Relaxed structures: R-3c Al2O3(0001) on R-3m BaSiF6(11-20)

3 cells of Al2O3(0001) on 2 of BaSiF6(11-20), with [1-210] along [1-10-1]; the film is strained by +0.1% and −2.6% in the plane and +0.7% along its normal. The learned potential PET-MAD placed the film on the substrate, for up to three pairs of terminations. DFT then relaxed up to 6 Å on each side of the interface, with the rest of the substrate held and the rest of the film rigid, and the same atoms of each slab alone.

The interface (48 Al, 12 Ba, 72 F, 72 O and 12 Si atoms), relaxed in r2SCAN+rVV10:
216
Lattice="4.7223 0 0 2.0742 12.0987 0 0 0 51.2" pbc="T T F"
F 3.409 0.625 6.554
F 4.707 5.421 6.559
F 2.085 6.674 6.554
F 3.383 11.47 6.559
F 1.574 1.524 7.715
F 1.827 4.521 7.711
Si 1.039 6.047 7.687
F 4.972 7.573 7.715
F 5.226 10.57 7.711
Si 4.437 12.096 7.687
Ba 4.063 3.023 7.835
Ba 2.739 9.073 7.835
F 3.416 0.566 8.921
F 4.716 5.48 8.927
F 2.092 6.616 8.921
F 3.392 11.53 8.927
F 0.616 2.49 10.181
F 2.782 3.558 10.181
F 4.014 8.539 10.181
F 6.18 9.608 10.181
Ba 0.001 -0.001 11.322
Ba 3.399 6.048 11.322
F 2.403 1.486 11.367
Si 1.7 3.024 11.377
F 0.998 4.563 11.366
F 5.801 7.535 11.367
Si 5.098 9.074 11.377
F 4.396 10.612 11.366
F 0.612 2.489 12.556
F 2.786 3.56 12.556
F 4.01 8.538 12.556
F 6.185 9.61 12.556
F 3.448 0.536 13.747
F 4.672 5.514 13.747
F 2.124 6.585 13.747
F 3.348 11.563 13.747
Si 2.361 0 14.934
F 1.655 1.543 14.934
Ba 4.06 3.025 14.934
F 1.743 4.506 14.934
Si 1.037 6.049 14.934
F 5.054 7.592 14.934
Ba 2.736 9.074 14.934
F 5.141 10.556 14.934
F 3.448 0.536 16.122
F 4.672 5.514 16.122
F 2.124 6.585 16.122
F 3.348 11.563 16.122
F 0.612 2.489 17.312
F 2.786 3.56 17.312
F 4.01 8.538 17.312
F 6.185 9.61 17.312
Ba 0 0 18.5
F 2.405 1.482 18.5
Si 1.699 3.025 18.5
F 0.993 4.568 18.5
Ba 3.398 6.049 18.5
F 5.803 7.531 18.5
Si 5.097 9.074 18.5
F 4.391 10.617 18.5
F 0.612 2.489 19.687
F 2.786 3.56 19.687
F 4.01 8.538 19.687
F 6.185 9.61 19.687
F 3.448 0.536 20.878
F 4.672 5.514 20.878
F 2.124 6.585 20.878
F 3.348 11.563 20.878
F 1.752 4.507 22.021
F 5.045 7.588 22.027
Si 4.438 12.096 22.043
F 1.658 1.538 22.091
Ba 4.062 3.102 22.061
Si 1.039 6.048 22.09
Ba 2.736 8.995 22.065
F 5.141 10.555 22.091
F 3.466 0.522 23.232
F 4.694 5.486 23.248
F 2.111 6.606 23.246
F 3.348 11.557 23.238
F 2.664 3.676 24.367
F 4.141 8.46 24.381
F 0.512 2.59 24.686
F 6.294 9.53 24.691
F 2.459 1.464 25.423
F 4.375 10.672 25.448
Ba 0.018 0.011 25.479
Si 1.837 3.042 25.62
Si 4.976 9.084 25.636
F 1.078 4.48 26.064
F 5.726 7.639 26.057
F 3.043 3.375 26.697
F 3.766 8.766 26.72
Ba 3.407 6.062 26.867
F 0.928 2.189 27
F 5.905 9.923 27.01
Al 1.121 2.043 28.768
Al 5.688 10.099 28.773
O 0.355 0.587 29.23
O 4.765 11.464 29.241
O 2.751 2.039 29.285
O 4.952 3.397 29.299
O 2.698 4.67 29.295
O 5.045 6.087 29.282
O 2.575 7.407 29.283
O 4.936 8.67 29.305
O 2.588 10.142 29.3
Al 3.453 6.073 30.022
Al 3.527 0.66 30.14
Al 1.108 4.678 30.086
Al 3.363 8.801 30.118
Al 5.779 7.455 30.336
Al 3.451 3.31 30.375
Al 3.261 11.456 30.386
O 2.058 0.649 31.443
O 4.215 1.943 31.449
O 4.282 4.789 31.392
O 1.88 5.983 31.389
O 4.102 7.37 31.36
O 6.369 11.539 31.434
O 1.812 3.486 31.452
O 1.893 8.711 31.465
O 4.04 9.967 31.459
Al 1.138 1.989 32.288
Al 5.678 10.089 32.285
Al 3.41 6.062 32.469
Al 1.075 4.685 32.739
Al 3.516 0.687 32.755
Al 3.313 8.801 32.765
O 0.432 0.782 33.635
O 2.577 2.031 33.63
O 5.103 3.266 33.644
O 2.697 4.814 33.635
O 4.843 6.064 33.63
O 2.647 7.299 33.644
O 4.963 8.847 33.635
O 2.386 10.097 33.63
O 4.912 11.332 33.644
Al 3.47 3.37 34.49
Al 5.736 7.402 34.49
Al 3.279 11.435 34.49
Al 1.12 2.027 34.957
Al 3.386 6.06 34.957
Al 5.651 10.093 34.957
O 1.893 0.583 35.812
O 4.209 2.132 35.803
O 2.013 3.368 35.815
O 4.158 4.616 35.812
O 1.752 6.165 35.803
O 4.279 7.401 35.815
O 1.701 8.649 35.812
O 4.018 10.198 35.803
O 6.544 11.434 35.815
Al 3.531 0.674 36.664
Al 1.074 4.707 36.664
Al 3.339 8.74 36.664
Al 3.453 3.38 37.131
Al 5.719 7.413 37.131
Al 3.262 11.446 37.131
O 0.248 0.687 37.978
O 2.774 1.922 37.992
O 5.09 3.47 37.983
O 2.513 4.72 37.978
O 5.04 5.955 37.992
O 2.634 7.503 37.983
O 4.779 8.753 37.978
O 2.583 9.988 37.992
O 4.899 11.536 37.983
Al 1.141 2.025 38.838
Al 3.406 6.058 38.838
Al 5.672 10.091 38.838
Al 3.513 0.683 39.305
Al 1.056 4.716 39.305
Al 3.322 8.749 39.305
O 1.88 0.787 40.151
O 4.406 2.023 40.164
O 1.829 3.271 40.161
O 4.145 4.82 40.151
O 1.949 6.056 40.164
O 4.095 7.304 40.161
O 1.689 8.853 40.151
O 4.215 10.089 40.164
O 6.36 11.337 40.161
Al 3.465 3.362 41.016
Al 5.731 7.395 41.016
Al 3.274 11.428 41.016
Al 1.119 2.037 41.464
Al 3.384 6.07 41.464
Al 5.65 10.103 41.464
O 2.747 2.111 42.34
O 4.925 3.38 42.341
O 5.013 6.144 42.34
O 2.468 7.413 42.341
O 2.556 10.177 42.34
O 4.734 11.446 42.341
O 0.426 0.599 42.356
O 2.691 4.632 42.356
O 4.957 8.665 42.356
Al 3.519 0.678 43.352
Al 1.062 4.711 43.352
Al 3.327 8.744 43.352
Al 3.443 3.369 43.607
Al 5.708 7.402 43.607
Al 3.252 11.435 43.607
O 2.032 0.618 44.516
O 4.167 1.992 44.507
O 1.891 3.48 44.509
O 4.298 4.651 44.516
O 1.71 6.025 44.507
O 4.157 7.513 44.509
O 1.841 8.684 44.516
O 3.976 10.058 44.507
O 6.422 11.546 44.509
Al 1.111 2.009 44.729
Al 3.376 6.042 44.729
Al 5.642 10.075 44.729

The strained slab of R-3c Al2O3(0001) alone (48 Al and 72 O atoms), relaxed in r2SCAN+rVV10:
120
Lattice="4.7223 0 0 2.0742 12.0987 0 0 0 28.8" pbc="T T F"
Al 1.169 2.055 6.593
Al 3.434 6.088 6.594
Al 5.7 10.121 6.593
O 0.386 0.584 6.786
O 2.836 2.069 6.788
O 4.969 3.448 6.778
O 2.652 4.617 6.786
O 5.102 6.102 6.788
O 2.512 7.481 6.778
O 4.917 8.65 6.786
O 2.645 10.135 6.788
O 4.778 11.513 6.778
Al 3.558 0.693 7.686
Al 1.101 4.726 7.686
Al 3.367 8.759 7.686
Al 3.483 3.385 7.942
Al 5.749 7.418 7.942
Al 3.292 11.45 7.941
O 1.852 3.464 8.939
O 4.118 7.497 8.939
O 6.383 11.53 8.939
O 2.078 0.682 8.955
O 4.255 1.949 8.956
O 4.344 4.716 8.955
O 1.798 5.982 8.955
O 1.887 8.749 8.955
O 4.064 10.015 8.955
Al 1.161 2.026 9.835
Al 3.427 6.059 9.835
Al 5.692 10.092 9.835
Al 3.537 0.701 10.28
Al 1.08 4.734 10.28
Al 3.346 8.767 10.28
O 0.451 0.791 11.139
O 2.596 2.041 11.133
O 5.122 3.276 11.147
O 2.716 4.824 11.139
O 4.861 6.073 11.133
O 2.665 7.308 11.147
O 4.982 8.857 11.139
O 2.405 10.106 11.133
O 4.931 11.341 11.147
Al 3.489 3.379 11.993
Al 5.754 7.412 11.993
Al 3.298 11.445 11.993
Al 1.139 2.037 12.461
Al 3.405 6.07 12.461
Al 5.67 10.103 12.461
O 1.911 0.592 13.316
O 4.228 2.141 13.307
O 2.032 3.377 13.319
O 4.177 4.625 13.316
O 1.771 6.174 13.307
O 4.297 7.41 13.319
O 1.72 8.658 13.316
O 4.037 10.207 13.307
O 6.563 11.443 13.319
Al 3.549 0.683 14.168
Al 1.093 4.716 14.168
Al 3.358 8.749 14.168
Al 3.472 3.39 14.635
Al 5.738 7.423 14.635
Al 3.281 11.455 14.635
O 0.267 0.696 15.482
O 2.793 1.931 15.495
O 5.109 3.48 15.487
O 2.532 4.729 15.482
O 5.058 5.964 15.495
O 2.652 7.513 15.487
O 4.798 8.762 15.482
O 2.602 9.997 15.495
O 4.918 11.546 15.487
Al 1.16 2.035 16.342
Al 3.425 6.068 16.342
Al 5.691 10.101 16.342
Al 3.532 0.693 16.809
Al 1.075 4.725 16.809
Al 3.341 8.758 16.809
O 1.899 0.797 17.655
O 4.425 2.033 17.667
O 1.848 3.281 17.664
O 4.164 4.83 17.655
O 1.968 6.066 17.667
O 4.113 7.314 17.664
O 1.707 8.863 17.655
O 4.234 10.099 17.667
O 6.379 11.347 17.664
Al 3.484 3.372 18.52
Al 5.75 7.405 18.52
Al 3.293 11.438 18.52
Al 1.138 2.047 18.968
Al 3.403 6.08 18.968
Al 5.669 10.112 18.968
O 2.766 2.121 19.843
O 4.944 3.389 19.845
O 5.032 6.154 19.843
O 2.487 7.422 19.845
O 2.575 10.187 19.843
O 4.753 11.455 19.845
O 0.445 0.608 19.86
O 2.71 4.641 19.86
O 4.976 8.674 19.86
Al 3.537 0.688 20.856
Al 1.081 4.721 20.856
Al 3.346 8.753 20.856
Al 3.462 3.379 21.11
Al 5.727 7.412 21.11
Al 3.27 11.444 21.11
O 2.051 0.628 22.019
O 4.186 2.002 22.011
O 1.91 3.489 22.012
O 4.316 4.661 22.019
O 1.729 6.034 22.011
O 4.175 7.522 22.012
O 1.86 8.694 22.019
O 3.994 10.067 22.011
O 6.441 11.555 22.012
Al 1.129 2.019 22.233
Al 3.395 6.052 22.233
Al 5.66 10.085 22.233
